Relaxed structures: P63mc PbI2(0001) [4H polytype] on P21/c Ag2SiS3(10-1)

9 cells of PbI2(0001) on 2 of Ag2SiS3(10-1), with [2-1-10] along [010]; the film is strained by −2.8% and −3.5% in the plane and +3.2% along its normal. The learned potential PET-MAD placed the film on the substrate, for up to three pairs of terminations. DFT then relaxed up to 6 Å on each side of the interface, with the rest of the substrate held and the rest of the film rigid, and the same atoms of each slab alone.

The interface (48 Ag, 72 I, 36 Pb, 72 S and 24 Si atoms), relaxed in r2SCAN+rVV10:
252
Lattice="-13.223 0 0 -6.6115 -11.5389 0 0 0 64" pbc="T T F"
S -15.637 -10.717 7.529
S -9.025 -10.717 7.529
S -8.346 -2.647 7.574
S -1.735 -2.647 7.574
Ag -10.561 -1.681 7.65
Ag -3.95 -1.681 7.65
S -12.396 -0.242 8.213
S -5.785 -0.242 8.213
Si -7.928 -0.73 8.319
Si -1.317 -0.73 8.319
Ag -16.486 -9.698 9.595
Ag -9.874 -9.698 9.595
Ag -9.425 -3.166 9.894
Ag -2.814 -3.166 9.894
Si -12.373 -0.517 10.356
Si -5.762 -0.517 10.356
S -7.881 -0.793 10.551
S -1.269 -0.793 10.551
S -14.838 -8.118 10.737
S -8.227 -8.118 10.737
Ag -12.318 -7.907 10.67
Ag -5.706 -7.907 10.67
S -14.355 -4.739 10.914
S -7.744 -4.739 10.914
S -11.374 -2.22 11.108
S -4.763 -2.22 11.108
S -18.278 -10.316 11.335
S -11.667 -10.316 11.335
S -10.977 -6.035 11.552
S -4.366 -6.035 11.552
Si -15.421 -6.325 11.672
Si -8.809 -6.325 11.672
Ag -15.993 -11.061 12.092
Ag -9.381 -11.061 12.092
Ag -13.037 -3.537 12.684
Ag -6.426 -3.537 12.684
Ag -13.624 -9.047 12.885
Ag -7.013 -9.047 12.885
Ag -10.649 -1.762 13.525
Ag -4.037 -1.762 13.525
Si -10.943 -6.264 13.741
Si -4.332 -6.264 13.741
S -15.399 -6.556 13.863
S -8.787 -6.556 13.863
S -8.241 -2.271 14.078
S -1.629 -2.271 14.078
S -15.235 -10.309 14.298
S -8.623 -10.309 14.298
S -11.929 -7.974 14.429
S -5.317 -7.974 14.429
S -11.547 -4.473 14.649
S -4.935 -4.473 14.649
S -12.093 -0.188 14.864
S -5.482 -0.188 14.864
Si -7.638 -0.48 14.986
Si -1.026 -0.48 14.986
Ag -13.954 -4.982 15.202
Ag -7.343 -4.982 15.202
Ag -16.752 -9.089 15.962
Ag -10.14 -9.089 15.962
Ag -9.694 -3.285 16.056
Ag -3.083 -3.285 16.056
Ag -12.492 -7.393 16.816
Ag -5.88 -7.393 16.816
Si -12.197 -0.356 17.032
Si -5.585 -0.356 17.032
S -7.742 -0.648 17.154
S -1.13 -0.648 17.154
S -14.899 -7.901 17.369
S -8.288 -7.901 17.369
S -14.517 -4.4 17.589
S -7.906 -4.4 17.589
S -11.212 -2.065 17.72
S -4.6 -2.065 17.72
S -18.205 -10.103 17.94
S -11.594 -10.103 17.94
S -11.047 -5.818 18.155
S -4.436 -5.818 18.155
Si -15.503 -6.11 18.277
Si -8.891 -6.11 18.277
Ag -15.797 -10.612 18.493
Ag -9.186 -10.612 18.493
Ag -13.446 -8.915 19.347
Ag -6.835 -8.915 19.347
Ag -13 -3.181 19.253
Ag -6.388 -3.181 19.253
Ag -10.649 -1.484 20.107
Ag -4.037 -1.484 20.107
Si -10.943 -5.986 20.323
Si -4.332 -5.986 20.323
S -15.399 -6.278 20.445
S -8.787 -6.278 20.445
S -8.241 -1.993 20.66
S -1.63 -1.993 20.66
S -15.235 -10.03 20.88
S -8.623 -10.03 20.88
S -11.929 -7.696 21.011
S -5.317 -7.696 21.011
S -11.547 -4.194 21.231
S -4.935 -4.194 21.231
S -18.705 -11.448 21.445
S -12.093 -11.448 21.445
Si -7.638 -0.201 21.568
Si -1.026 -0.201 21.568
Ag -13.954 -4.703 21.784
Ag -7.343 -4.703 21.784
Ag -16.934 -8.947 22.436
Ag -10.282 -8.903 22.447
Ag -9.726 -2.938 22.64
Ag -3.143 -2.939 22.633
Ag -6.119 -7.019 23.224
Ag -12.576 -6.932 23.262
Si -12.103 -0.153 23.643
Si -5.498 -0.126 23.641
S -7.67 -0.435 23.757
S -1.06 -0.423 23.758
S -14.917 -7.7 23.881
S -8.405 -7.666 24.035
S -14.699 -4.241 24.175
S -8.012 -4.202 24.195
S -11.097 -1.776 24.396
S -4.419 -1.702 24.412
Ag -15.585 -10.069 24.641
S -18.111 -9.898 24.582
S -11.531 -9.857 24.568
Ag -9.022 -10.118 24.672
S -4.569 -5.714 24.686
S -11.158 -5.555 24.75
Si -15.661 -5.981 24.881
Si -9.038 -5.867 24.984
Ag -6.077 -3.295 25.443
Ag -12.883 -3.243 25.498
Ag -6.613 -8.364 25.686
Ag -13.207 -8.256 25.703
Si -4.583 -5.813 26.913
S -15.667 -6.33 27.002
Si -11.245 -5.636 26.97
S -9.07 -6.037 27.135
S -4.871 -3.864 27.644
S -12.271 -7.258 27.734
S -5.742 -7.315 27.715
S -11.761 -3.741 27.709
Ag -7.195 -4.653 27.837
Ag -13.943 -4.863 28.023
I -13.038 -9.28 30.726
I -17.42 -9.237 30.69
I -8.613 -9.21 30.652
I -15.233 -5.341 30.689
I -13.035 -1.555 30.664
I -8.614 -1.634 30.678
I -4.217 -1.546 30.693
I -10.755 -5.415 30.83
I -6.49 -5.36 30.843
Pb -10.819 -0.259 32.596
Pb -6.421 -0.276 32.641
Pb -2.007 -0.237 32.606
Pb -15.23 -7.97 32.662
Pb -10.812 -7.987 32.68
Pb -6.418 -7.984 32.673
Pb -13.007 -4.078 32.686
Pb -4.224 -4.054 32.721
Pb -8.639 -4.092 32.813
I -10.825 -10.562 34.619
I -15.246 -10.496 34.595
I -6.399 -10.539 34.601
I -13.023 -6.656 34.611
I -4.211 -6.659 34.615
I -1.996 -2.779 34.618
I -8.615 -6.714 34.661
I -10.883 -2.76 34.675
I -6.374 -2.797 34.694
I -17.431 -9.209 37.983
I -13.023 -9.209 37.983
I -8.615 -9.209 37.983
I -15.227 -5.363 37.983
I -10.819 -5.363 37.983
I -6.411 -5.363 37.983
I -13.023 -1.516 37.983
I -8.615 -1.516 37.983
I -4.207 -1.516 37.983
Pb -15.228 -10.497 39.944
Pb -10.82 -10.497 39.944
Pb -6.412 -10.497 39.944
Pb -13.024 -6.65 39.944
Pb -8.616 -6.65 39.944
Pb -4.208 -6.65 39.944
Pb -10.82 -2.804 39.944
Pb -6.412 -2.804 39.944
Pb -2.005 -2.804 39.944
I -15.226 -7.94 41.907
I -10.819 -7.94 41.907
I -6.411 -7.94 41.907
I -13.022 -4.093 41.907
I -8.615 -4.093 41.907
I -4.207 -4.093 41.907
I -10.819 -0.247 41.907
I -6.411 -0.247 41.907
I -2.003 -0.247 41.907
I -17.428 -9.224 45.273
I -13.021 -9.224 45.273
I -8.613 -9.224 45.273
I -15.225 -5.378 45.273
I -10.817 -5.378 45.273
I -6.409 -5.378 45.273
I -13.021 -1.531 45.273
I -8.613 -1.531 45.273
I -4.205 -1.531 45.273
Pb -15.223 -7.936 47.236
Pb -10.815 -7.936 47.236
Pb -6.407 -7.936 47.236
Pb -13.019 -4.09 47.236
Pb -8.611 -4.09 47.236
Pb -4.203 -4.09 47.236
Pb -10.815 -0.243 47.236
Pb -6.407 -0.243 47.236
Pb -1.999 -0.243 47.236
I -15.225 -10.494 49.197
I -10.817 -10.494 49.197
I -6.41 -10.494 49.197
I -13.021 -6.648 49.197
I -8.614 -6.648 49.197
I -4.206 -6.648 49.197
I -10.817 -2.802 49.197
I -6.41 -2.802 49.197
I -2.002 -2.802 49.197
I -17.433 -9.205 52.555
I -13.025 -9.205 52.555
I -8.617 -9.205 52.555
I -15.229 -5.358 52.555
I -10.821 -5.358 52.555
I -6.414 -5.358 52.555
I -13.025 -1.512 52.555
I -8.617 -1.512 52.555
I -4.21 -1.512 52.555
Pb -15.224 -10.491 54.51
Pb -10.816 -10.491 54.51
Pb -6.408 -10.491 54.51
Pb -13.02 -6.644 54.51
Pb -8.612 -6.644 54.51
Pb -4.204 -6.644 54.51
Pb -10.816 -2.798 54.51
Pb -6.408 -2.798 54.51
Pb -2.001 -2.798 54.51
I -15.221 -7.936 56.472
I -10.814 -7.936 56.472
I -6.406 -7.936 56.472
I -13.018 -4.09 56.472
I -8.61 -4.09 56.472
I -4.202 -4.09 56.472
I -10.814 -0.243 56.472
I -6.406 -0.243 56.472
I -1.998 -0.243 56.472

The strained slab of P63mc PbI2(0001) [4H polytype] alone (72 I and 36 Pb atoms), relaxed in r2SCAN+rVV10:
108
Lattice="-13.223 0 0 -6.6115 -11.5389 0 0 0 40.32" pbc="T T F"
I -17.424 -9.235 7.278
I -13.018 -9.237 7.277
I -8.612 -9.231 7.279
I -15.222 -5.388 7.28
I -10.811 -5.389 7.279
I -6.41 -5.386 7.276
I -13.019 -1.545 7.278
I -8.608 -1.546 7.28
I -4.206 -1.544 7.276
Pb -15.22 -7.944 9.242
Pb -10.816 -7.941 9.243
Pb -6.405 -7.939 9.242
Pb -13.016 -4.097 9.242
Pb -8.61 -4.097 9.244
Pb -4.205 -4.096 9.241
Pb -10.813 -0.25 9.241
Pb -2.001 -0.251 9.241
Pb -6.405 -0.25 9.242
I -15.22 -10.501 11.201
I -10.816 -10.5 11.201
I -6.407 -10.5 11.198
I -13.019 -6.653 11.202
I -8.612 -6.654 11.202
I -4.201 -6.652 11.198
I -10.816 -2.806 11.201
I -6.407 -2.806 11.199
I -2 -2.809 11.197
I -17.424 -9.199 14.555
I -13.017 -9.199 14.555
I -8.609 -9.199 14.555
I -15.221 -5.353 14.555
I -10.813 -5.353 14.555
I -6.405 -5.353 14.555
I -13.017 -1.506 14.555
I -8.609 -1.506 14.555
I -4.201 -1.506 14.555
Pb -15.222 -10.486 16.516
Pb -10.814 -10.486 16.516
Pb -6.406 -10.486 16.516
Pb -13.018 -6.64 16.516
Pb -8.61 -6.64 16.516
Pb -4.202 -6.64 16.516
Pb -10.814 -2.794 16.516
Pb -6.406 -2.794 16.516
Pb -1.998 -2.794 16.516
I -15.22 -7.929 18.479
I -10.813 -7.929 18.479
I -6.405 -7.929 18.479
I -13.016 -4.083 18.479
I -8.609 -4.083 18.479
I -4.201 -4.083 18.479
I -10.813 -0.237 18.479
I -6.405 -0.237 18.479
I -1.997 -0.237 18.479
I -17.422 -9.213 21.845
I -13.015 -9.213 21.845
I -8.607 -9.213 21.845
I -15.219 -5.367 21.845
I -10.811 -5.367 21.845
I -6.403 -5.367 21.845
I -13.015 -1.521 21.845
I -8.607 -1.521 21.845
I -4.199 -1.521 21.845
Pb -15.217 -7.926 23.808
Pb -10.809 -7.926 23.808
Pb -6.401 -7.926 23.808
Pb -13.013 -4.079 23.808
Pb -8.605 -4.079 23.808
Pb -4.197 -4.079 23.808
Pb -10.809 -0.233 23.808
Pb -6.401 -0.233 23.808
Pb -1.994 -0.233 23.808
I -15.219 -10.484 25.769
I -10.811 -10.484 25.769
I -6.404 -10.484 25.769
I -13.015 -6.638 25.769
I -8.607 -6.638 25.769
I -4.2 -6.638 25.769
I -10.811 -2.792 25.769
I -6.404 -2.792 25.769
I -1.996 -2.792 25.769
I -17.427 -9.194 29.127
I -13.019 -9.194 29.127
I -8.611 -9.194 29.127
I -15.223 -5.348 29.127
I -10.815 -5.348 29.127
I -6.408 -5.348 29.127
I -13.019 -1.502 29.127
I -8.611 -1.502 29.127
I -4.204 -1.502 29.127
Pb -15.218 -10.48 31.082
Pb -10.81 -10.48 31.082
Pb -6.402 -10.48 31.082
Pb -13.014 -6.634 31.082
Pb -8.606 -6.634 31.082
Pb -4.198 -6.634 31.082
Pb -10.81 -2.787 31.082
Pb -6.402 -2.787 31.082
Pb -1.995 -2.787 31.082
I -15.215 -7.926 33.044
I -10.808 -7.926 33.044
I -6.4 -7.926 33.044
I -13.011 -4.08 33.044
I -8.604 -4.08 33.044
I -4.196 -4.08 33.044
I -10.808 -0.233 33.044
I -6.4 -0.233 33.044
I -1.992 -0.233 33.044
